Relaxed structures: P63/mmc Mg(0001) on Cmcm ZrSi2(021)

18 cells of Mg(0001) on 5 of ZrSi2(021), with [5-1-40] along [1-12]; the film is strained by +2.1% and −3.1% in the plane and +0.3% along its normal. The learned potential PET-MAD placed the film on the substrate, for up to three pairs of terminations. DFT then relaxed up to 6 Å on each side of the interface, with the rest of the substrate held and the rest of the film rigid, and the same atoms of each slab alone.

The interface (Mg90Si80Zr40), relaxed in r2SCAN+rVV10:
210
Lattice="-1.841 8.2624 0 -18.4102 0 0 0 0 38.4" pbc="T T F"
Si -16.566 4.925 7.022
Si -12.884 4.925 7.022
Si -9.202 4.925 7.022
Si -5.52 4.925 7.022
Si -1.838 4.925 7.022
Si -16.567 1.079 7.495
Si -12.884 1.079 7.495
Si -9.203 1.079 7.495
Si -5.52 1.079 7.495
Si -1.838 1.079 7.495
Zr -18.408 6.698 8.098
Zr -14.726 6.698 8.098
Zr -11.044 6.698 8.098
Zr -7.362 6.698 8.098
Zr -3.68 6.698 8.098
Zr -18.411 3.138 8.257
Zr -14.729 3.138 8.257
Zr -11.047 3.138 8.257
Zr -7.365 3.138 8.257
Zr -3.683 3.138 8.257
Si -18.407 0.389 8.963
Si -14.725 0.389 8.963
Si -11.043 0.389 8.963
Si -7.361 0.389 8.963
Si -3.679 0.389 8.963
Si -16.568 5.122 9.345
Si -12.886 5.122 9.345
Si -9.204 5.122 9.345
Si -5.522 5.122 9.345
Si -1.84 5.122 9.345
Si -16.57 2.916 10.272
Si -12.888 2.916 10.272
Si -9.206 2.916 10.272
Si -5.524 2.916 10.272
Si -1.842 2.916 10.272
Si -18.41 7.768 10.698
Si -14.728 7.768 10.698
Si -11.046 7.768 10.698
Si -7.364 7.768 10.698
Si -3.682 7.768 10.698
Zr -18.41 5.053 11.36
Zr -14.728 5.053 11.36
Zr -11.046 5.053 11.36
Zr -7.364 5.053 11.36
Zr -3.682 5.053 11.36
Zr -18.411 1.437 11.624
Zr -14.729 1.437 11.624
Zr -11.047 1.437 11.624
Zr -7.365 1.437 11.624
Zr -3.683 1.437 11.624
Si -16.569 6.973 12.295
Si -12.887 6.973 12.295
Si -9.205 6.973 12.295
Si -5.523 6.973 12.295
Si -1.841 6.973 12.295
Si -16.569 3.534 12.637
Si -12.887 3.534 12.637
Si -9.205 3.534 12.637
Si -5.523 3.534 12.637
Si -1.841 3.534 12.637
Si -16.569 1.34 13.596
Si -12.887 1.34 13.596
Si -9.205 1.34 13.596
Si -5.523 1.34 13.596
Si -1.841 1.34 13.596
Si -18.41 6.163 13.938
Si -14.728 6.163 13.938
Si -11.046 6.163 13.938
Si -7.364 6.163 13.938
Si -3.682 6.163 13.938
Zr -18.404 3.432 14.638
Zr -14.722 3.423 14.627
Zr -11.044 3.424 14.627
Zr -7.369 3.437 14.637
Zr -3.686 3.439 14.642
Zr -16.573 8.082 14.887
Zr -12.89 8.084 14.881
Zr -9.208 8.086 14.887
Zr -5.529 8.088 14.894
Zr -1.845 8.086 14.893
Si -12.895 5.358 15.537
Si -16.582 5.359 15.566
Si -9.208 5.366 15.566
Si -5.526 5.372 15.609
Si -1.854 5.368 15.61
Si -16.542 1.887 15.922
Si -12.876 1.892 15.925
Si -9.213 1.895 15.923
Si -5.548 1.897 15.917
Si -1.835 1.898 15.915
Si -18.412 7.947 16.883
Si -14.728 7.951 16.857
Si -11.048 7.955 16.86
Si -7.371 7.968 16.898
Si -3.685 7.969 16.899
Si -11.036 4.515 17.247
Si -18.432 4.522 17.31
Si -14.73 4.51 17.255
Si -7.346 4.527 17.302
Si -3.681 4.531 17.333
Zr -3.705 1.768 17.831
Zr -14.685 1.736 17.923
Zr -11.044 1.732 17.925
Zr -7.399 1.744 17.906
Zr -18.369 1.76 17.86
Zr -16.56 6.444 18.13
Zr -12.889 6.434 18.084
Zr -9.219 6.454 18.142
Zr -5.527 6.492 18.224
Zr -1.852 6.483 18.218
Si -16.541 3.705 18.727
Si -12.876 3.716 18.679
Si -9.234 3.718 18.704
Si -5.554 3.697 18.777
Si -1.842 3.667 18.799
Si -9.25 0.014 19.194
Si -16.499 0.111 19.202
Si -5.568 0.172 19.22
Si -1.844 0.275 19.188
Si -14.675 8.258 19.193
Mg -14.513 4.967 20.549
Mg -11.211 4.923 20.554
Mg -3.475 1.883 20.944
Mg -15.914 2.115 20.946
Mg -12.766 2.111 20.879
Mg -9.555 2.079 20.897
Mg -8.097 4.786 20.889
Mg -0.51 1.942 20.984
Mg -6.456 2.063 20.974
Mg -17.547 4.812 20.96
Mg -16.248 7.636 21.146
Mg -12.912 7.63 21.108
Mg -5.096 4.702 21.187
Mg -2.106 4.688 21.218
Mg -9.608 7.578 21.176
Mg -6.634 7.334 21.372
Mg -3.701 7.258 21.351
Mg -19.211 7.375 21.36
Mg -8.075 2.93 23.548
Mg -14.243 2.977 23.507
Mg -11.158 2.962 23.488
Mg -15.831 5.703 23.525
Mg -12.781 5.687 23.48
Mg -12.612 0.225 23.622
Mg -9.515 0.204 23.633
Mg -4.992 2.897 23.622
Mg -1.948 2.906 23.639
Mg -17.31 2.963 23.578
Mg -9.727 5.679 23.559
Mg -15.692 0.24 23.691
Mg -6.439 0.201 23.704
Mg -3.372 0.186 23.726
Mg -0.337 0.214 23.728
Mg -6.667 5.62 23.724
Mg -18.889 5.655 23.714
Mg -3.574 5.636 23.768
Mg -15.783 1.947 26.195
Mg -12.715 1.947 26.195
Mg -9.646 1.947 26.195
Mg -6.578 1.947 26.195
Mg -3.51 1.947 26.195
Mg -0.442 1.947 26.195
Mg -17.42 4.702 26.195
Mg -14.351 4.702 26.195
Mg -11.283 4.702 26.195
Mg -8.215 4.702 26.195
Mg -5.146 4.702 26.195
Mg -2.078 4.702 26.195
Mg -19.056 7.456 26.195
Mg -15.988 7.456 26.195
Mg -12.919 7.456 26.195
Mg -9.851 7.456 26.195
Mg -6.783 7.456 26.195
Mg -3.714 7.456 26.195
Mg -15.66 0.163 28.795
Mg -12.592 0.163 28.795
Mg -9.524 0.163 28.795
Mg -6.455 0.163 28.795
Mg -3.387 0.163 28.795
Mg -0.318 0.163 28.795
Mg -17.297 2.917 28.795
Mg -14.228 2.917 28.795
Mg -11.16 2.917 28.795
Mg -8.092 2.917 28.795
Mg -5.023 2.917 28.795
Mg -1.955 2.917 28.795
Mg -18.933 5.671 28.795
Mg -15.865 5.671 28.795
Mg -12.796 5.671 28.795
Mg -9.728 5.671 28.795
Mg -6.66 5.671 28.795
Mg -3.591 5.671 28.795
Mg -15.786 1.947 31.417
Mg -12.717 1.947 31.417
Mg -9.649 1.947 31.417
Mg -6.581 1.947 31.417
Mg -3.512 1.947 31.417
Mg -0.444 1.947 31.417
Mg -17.422 4.701 31.417
Mg -14.354 4.701 31.417
Mg -11.285 4.701 31.417
Mg -8.217 4.701 31.417
Mg -5.149 4.701 31.417
Mg -2.08 4.701 31.417
Mg -19.059 7.455 31.417
Mg -15.99 7.455 31.417
Mg -12.922 7.455 31.417
Mg -9.854 7.455 31.417
Mg -6.785 7.455 31.417
Mg -3.717 7.455 31.417

The strained slab of P63/mmc Mg(0001) alone (Mg90), relaxed in r2SCAN+rVV10:
90
Lattice="-1.841 8.2624 0 -18.4102 0 0 0 0 24" pbc="T T F"
Mg -15.803 1.953 6.769
Mg -12.735 1.954 6.766
Mg -9.667 1.954 6.769
Mg -6.598 1.954 6.768
Mg -3.53 1.954 6.768
Mg -0.462 1.954 6.767
Mg -17.44 4.707 6.768
Mg -14.372 4.708 6.768
Mg -11.303 4.708 6.768
Mg -8.235 4.708 6.769
Mg -5.166 4.708 6.768
Mg -2.098 4.708 6.767
Mg -19.076 7.462 6.768
Mg -16.008 7.462 6.768
Mg -12.94 7.462 6.768
Mg -9.871 7.462 6.768
Mg -6.803 7.462 6.768
Mg -3.735 7.462 6.768
Mg -15.664 0.184 9.422
Mg -12.596 0.184 9.421
Mg -9.527 0.184 9.422
Mg -6.459 0.184 9.422
Mg -3.39 0.184 9.421
Mg -0.322 0.184 9.421
Mg -17.3 2.938 9.421
Mg -14.232 2.938 9.421
Mg -11.164 2.938 9.422
Mg -8.095 2.938 9.422
Mg -5.027 2.938 9.422
Mg -1.958 2.938 9.421
Mg -18.937 5.692 9.421
Mg -15.869 5.692 9.422
Mg -12.8 5.692 9.421
Mg -9.732 5.692 9.422
Mg -6.663 5.693 9.421
Mg -3.595 5.692 9.421
Mg -15.797 1.956 12
Mg -12.728 1.956 12
Mg -9.66 1.956 12
Mg -6.592 1.956 12
Mg -3.523 1.956 12
Mg -0.455 1.956 12
Mg -17.433 4.71 12
Mg -14.365 4.71 12
Mg -11.296 4.71 12
Mg -8.228 4.71 12
Mg -5.16 4.71 12
Mg -2.091 4.71 12
Mg -19.07 7.465 12
Mg -16.001 7.465 12
Mg -12.933 7.465 12
Mg -9.865 7.465 12
Mg -6.796 7.465 12
Mg -3.728 7.465 12
Mg -15.674 0.172 14.6
Mg -12.605 0.172 14.6
Mg -9.537 0.172 14.6
Mg -6.469 0.172 14.6
Mg -3.4 0.172 14.6
Mg -0.332 0.172 14.6
Mg -17.31 2.926 14.6
Mg -14.242 2.926 14.6
Mg -11.173 2.926 14.6
Mg -8.105 2.926 14.6
Mg -5.037 2.926 14.6
Mg -1.968 2.926 14.6
Mg -18.947 5.68 14.6
Mg -15.878 5.68 14.6
Mg -12.81 5.68 14.6
Mg -9.742 5.68 14.6
Mg -6.673 5.68 14.6
Mg -3.605 5.68 14.6
Mg -15.799 1.956 17.222
Mg -12.731 1.956 17.222
Mg -9.662 1.956 17.222
Mg -6.594 1.956 17.222
Mg -3.526 1.956 17.222
Mg -0.457 1.956 17.222
Mg -17.436 4.71 17.222
Mg -14.367 4.71 17.222
Mg -11.299 4.71 17.222
Mg -8.23 4.71 17.222
Mg -5.162 4.71 17.222
Mg -2.094 4.71 17.222
Mg -19.072 7.464 17.222
Mg -16.004 7.464 17.222
Mg -12.935 7.464 17.222
Mg -9.867 7.464 17.222
Mg -6.799 7.464 17.222
Mg -3.73 7.464 17.222
